Relaxed structures from a DFT study of C at the Σ5 (210)[001] symmetric tilt grain boundary in fcc Cu

They can include metastable forms and reference structures, such as a clean host or a free molecule. Learned potentials proposed many of the starting structures, and made any amorphous part.

A bicrystal and its third vector (CCu180), relaxed in r2SCAN:
181
Lattice="10.727 0 0 3.5757 7.9954 -0.0001 0.0001 -0.0003 24.7017" pbc="T T T"
Cu 2.683 3.9 0
Cu 6.262 3.9 0
Cu 9.831 3.899 0
Cu 4.472 7.895 0
Cu 8.048 7.894 0
Cu 11.622 7.896 0
Cu 4.469 2.351 1.133
Cu 8.044 2.35 1.133
Cu 11.621 2.352 1.132
Cu 6.257 6.348 1.133
Cu 9.834 6.347 1.133
Cu 13.408 6.349 1.133
Cu 2.682 0.764 1.668
Cu 6.257 0.763 1.669
Cu 9.833 0.765 1.669
Cu 4.469 4.762 1.67
Cu 8.046 4.761 1.675
Cu 11.621 4.761 1.672
Cu 2.682 3.197 2.56
Cu 6.256 3.197 2.559
Cu 9.834 3.197 2.559
Cu 4.47 7.195 2.56
Cu 8.045 7.193 2.56
Cu 11.621 7.194 2.561
Cu 0.895 1.558 3.399
Cu 4.471 1.557 3.403
Cu 8.044 1.557 3.4
Cu 2.682 5.555 3.402
Cu 6.256 5.556 3.403
Cu 9.834 5.554 3.404
Cu 4.469 3.976 4.155
Cu 8.044 3.975 4.153
Cu 11.62 3.976 4.155
Cu 6.258 7.975 4.152
Cu 9.831 7.973 4.154
Cu 13.408 7.975 4.153
Cu 2.682 2.378 4.966
Cu 6.256 2.379 4.966
Cu 9.832 2.38 4.96
Cu 4.468 6.377 4.967
Cu 8.044 6.374 4.965
Cu 11.622 6.376 4.967
Cu 0.895 0.776 5.773
Cu 4.469 0.773 5.785
Cu 8.042 0.774 5.776
Cu 2.682 4.772 5.782
Cu 6.258 4.771 5.781
Cu 9.831 4.769 5.784
Cu 4.469 3.177 6.559
Cu 8.042 3.178 6.556
Cu 11.621 3.178 6.557
Cu 6.261 7.177 6.556
Cu 9.827 7.174 6.557
Cu 13.408 7.179 6.556
Cu 2.683 1.575 7.371
Cu 6.255 1.574 7.373
Cu 9.83 1.581 7.352
Cu 4.473 5.568 7.371
Cu 8.042 5.572 7.371
Cu 11.617 5.569 7.369
Cu 2.682 3.972 8.185
Cu 6.257 3.973 8.184
Cu 9.829 3.972 8.196
Cu 4.48 7.972 8.166
Cu 8.042 7.974 8.201
Cu 11.609 7.968 8.173
Cu 4.47 2.389 8.941
Cu 8.041 2.397 8.936
Cu 11.62 2.397 8.933
Cu 6.257 6.393 8.939
Cu 9.826 6.395 8.933
Cu 13.412 6.378 8.928
Cu 9.835 0.731 9.694
Cu 2.658 0.769 9.798
Cu 6.273 0.759 9.803
Cu 4.473 4.735 9.78
Cu 8.043 4.765 9.78
Cu 11.615 4.756 9.779
Cu 4.474 7.171 10.64
Cu 11.632 7.171 10.644
Cu 2.663 3.177 10.679
Cu 6.275 3.177 10.681
Cu 9.828 3.235 10.701
Cu 8.023 7.204 10.678
Cu 0.829 1.591 11.206
Cu 4.467 1.608 11.215
Cu 8.106 1.582 11.205
Cu 2.694 5.589 11.212
Cu 6.249 5.595 11.214
Cu 9.823 5.655 11.213
Cu 2.652 0.067 12.351
Cu 6.271 0.072 12.351
C 9.827 2 12.351
Cu 4.468 4.032 12.351
Cu 8.016 4.142 12.351
Cu 11.64 4.155 12.351
Cu 13.416 7.945 12.35
Cu 0.829 1.592 13.495
Cu 4.468 1.609 13.486
Cu 8.106 1.582 13.496
Cu 2.694 5.589 13.489
Cu 6.25 5.596 13.488
Cu 9.824 5.655 13.488
Cu 2.663 3.177 14.022
Cu 6.275 3.177 14.021
Cu 9.828 3.235 14
Cu 8.024 7.205 14.023
Cu 4.474 7.171 14.061
Cu 11.632 7.171 14.058
Cu 2.658 0.769 14.904
Cu 6.273 0.759 14.899
Cu 4.473 4.736 14.922
Cu 8.043 4.765 14.922
Cu 11.615 4.756 14.922
Cu 9.835 0.732 15.007
Cu 4.47 2.389 15.76
Cu 8.041 2.397 15.765
Cu 11.62 2.397 15.769
Cu 6.257 6.394 15.763
Cu 9.826 6.395 15.768
Cu 13.412 6.379 15.773
Cu 2.682 3.972 16.516
Cu 6.257 3.973 16.517
Cu 9.829 3.973 16.505
Cu 4.48 7.973 16.535
Cu 8.043 7.975 16.5
Cu 11.609 7.969 16.528
Cu 2.683 1.576 17.33
Cu 6.255 1.574 17.328
Cu 9.83 1.581 17.349
Cu 4.473 5.569 17.33
Cu 8.042 5.573 17.33
Cu 11.617 5.57 17.332
Cu 4.469 3.177 18.142
Cu 8.042 3.179 18.145
Cu 11.621 3.178 18.144
Cu 6.261 7.177 18.146
Cu 9.827 7.174 18.145
Cu 13.408 7.179 18.146
Cu 0.895 0.777 18.928
Cu 4.469 0.773 18.917
Cu 8.042 0.774 18.926
Cu 2.682 4.772 18.919
Cu 6.258 4.771 18.921
Cu 9.831 4.769 18.918
Cu 2.682 2.378 19.735
Cu 6.257 2.379 19.735
Cu 9.832 2.38 19.741
Cu 4.468 6.377 19.734
Cu 8.044 6.374 19.736
Cu 11.622 6.376 19.734
Cu 4.469 3.976 20.546
Cu 8.044 3.975 20.549
Cu 11.62 3.977 20.547
Cu 6.258 7.975 20.55
Cu 9.831 7.974 20.548
Cu 13.408 7.975 20.549
Cu 0.894 1.558 21.303
Cu 4.471 1.558 21.298
Cu 8.044 1.557 21.302
Cu 2.682 5.556 21.299
Cu 6.256 5.556 21.298
Cu 9.834 5.555 21.297
Cu 2.682 3.197 22.141
Cu 6.256 3.198 22.142
Cu 9.834 3.197 22.143
Cu 4.47 7.195 22.141
Cu 8.045 7.193 22.141
Cu 11.622 7.194 22.14
Cu 2.682 0.764 23.034
Cu 6.258 0.763 23.033
Cu 9.833 0.765 23.033
Cu 4.469 4.762 23.031
Cu 8.046 4.762 23.026
Cu 11.621 4.761 23.029
Cu 4.469 2.351 23.569
Cu 8.044 2.351 23.569
Cu 11.621 2.352 23.569
Cu 6.257 6.349 23.569
Cu 9.834 6.348 23.568
Cu 13.408 6.349 23.568

A bicrystal and its third vector (CCu60), relaxed in r2SCAN:
61
Lattice="5.3635 -3.9977 -0.0001 1.7878 3.9977 0.0001 0 0.0003 24.7759" pbc="T T T"
Cu 0.887 -0.079 0
Cu 4.468 -0.081 0
Cu 2.68 -1.631 1.133
Cu 6.254 -1.632 1.132
Cu 4.466 -3.217 1.678
Cu 2.68 0.78 1.673
Cu 4.469 -0.784 2.561
Cu 2.678 3.211 2.561
Cu 0.892 1.576 3.405
Cu 4.468 1.574 3.405
Cu 2.68 -0.006 4.156
Cu 6.257 -0.006 4.158
Cu 4.469 -1.602 4.968
Cu 2.682 2.395 4.971
Cu 0.895 0.788 5.782
Cu 4.468 0.787 5.781
Cu 2.682 -0.807 6.563
Cu 6.26 -0.803 6.564
Cu 4.468 -2.408 7.359
Cu 2.685 1.588 7.373
Cu 0.91 -0.01 8.188
Cu 4.458 -0.014 8.196
Cu 2.679 -1.591 8.945
Cu 6.263 -1.603 8.939
Cu 4.471 -3.247 9.715
Cu 2.688 0.782 9.829
Cu 4.48 -0.763 10.676
Cu 2.681 3.179 10.676
Cu 0.842 1.595 11.235
Cu 4.532 1.655 11.238
C 4.493 -1.941 12.388
Cu 6.246 0.016 12.388
Cu 2.666 0.175 12.388
Cu 0.842 1.595 13.542
Cu 4.532 1.655 13.539
Cu 4.48 -0.763 14.101
Cu 2.681 3.179 14.1
Cu 2.688 0.782 14.947
Cu 4.471 -3.247 15.062
Cu 2.679 -1.59 15.832
Cu 6.263 -1.603 15.838
Cu 0.91 -0.01 16.589
Cu 4.458 -0.014 16.581
Cu 4.468 -2.408 17.417
Cu 2.685 1.588 17.403
Cu 2.682 -0.807 18.213
Cu 6.26 -0.803 18.213
Cu 0.895 0.788 18.994
Cu 4.469 0.787 18.996
Cu 4.469 -1.602 19.809
Cu 2.682 2.395 19.806
Cu 2.68 -0.005 20.621
Cu 6.257 -0.005 20.619
Cu 0.892 1.576 21.371
Cu 4.468 1.574 21.372
Cu 4.469 -0.784 22.215
Cu 2.678 3.212 22.216
Cu 4.466 -3.216 23.099
Cu 2.68 0.78 23.104
Cu 2.68 -1.63 23.643
Cu 6.254 -1.632 23.644

A bicrystal and its third vector (CCu30), relaxed in r2SCAN:
31
Lattice="3.5757 0 0 -1.7878 3.9977 -0.0002 0.0002 -0.0011 24.8951" pbc="T T T"
Cu -0.895 3.909 0.001
Cu 0.893 2.351 1.135
Cu 2.681 0.764 1.687
Cu -0.895 3.197 2.57
Cu 0.893 1.562 3.416
Cu 0.893 3.979 4.173
Cu -0.895 2.384 4.985
Cu 0.893 0.777 5.799
Cu 0.893 3.182 6.586
Cu 2.681 1.579 7.384
Cu -0.895 3.977 8.219
Cu 0.893 2.387 8.965
Cu 2.681 0.755 9.788
Cu -0.895 3.203 10.704
Cu 0.893 1.638 11.287
Cu 2.681 0.089 12.449
C -0.895 2.124 12.448
Cu 0.893 1.637 13.61
Cu -0.895 3.201 14.193
Cu 2.681 0.753 15.109
Cu 0.893 2.386 15.932
Cu -0.895 3.976 16.677
Cu 2.681 1.578 17.513
Cu 0.893 3.18 18.311
Cu 0.893 0.775 19.098
Cu -0.894 2.382 19.912
Cu 0.893 3.976 20.725
Cu 0.893 1.56 21.482
Cu -0.894 3.195 22.327
Cu 2.681 0.762 23.21
Cu 0.893 2.349 23.762
